Relaxed surfaces of SrBaCuSi (Amm2)

Miller indices refer to the conventional cell with roughly a = 4.3 Å, b = 5.0 Å, c = 12.2 Å. A slab's termination, or an adsorbate's site, needn't be the most stable one. Unless it was free, the lattice is the bulk crystal's, which may come from another functional.

A (001) slab (3 Ba, 3 Cu, 3 Si and 3 Sr atoms), relaxed in r2SCAN with the first 4 atoms held:
12
Lattice="4.3704 0 0 0 4.8718 0 0 0 30.4298" pbc="T T F"
Sr 0 2.436 13.593
Si 2.185 0 14.585
Cu 0 0 15.503
Ba 2.185 2.436 16.836
Sr 0 0 7.801
Si 2.185 2.436 8.86
Cu 0 2.436 9.733
Ba 2.185 0 11.1
Sr 0 0 19.327
Si 2.185 2.436 20.331
Cu 0 2.436 21.177
Ba 2.185 0 22.617
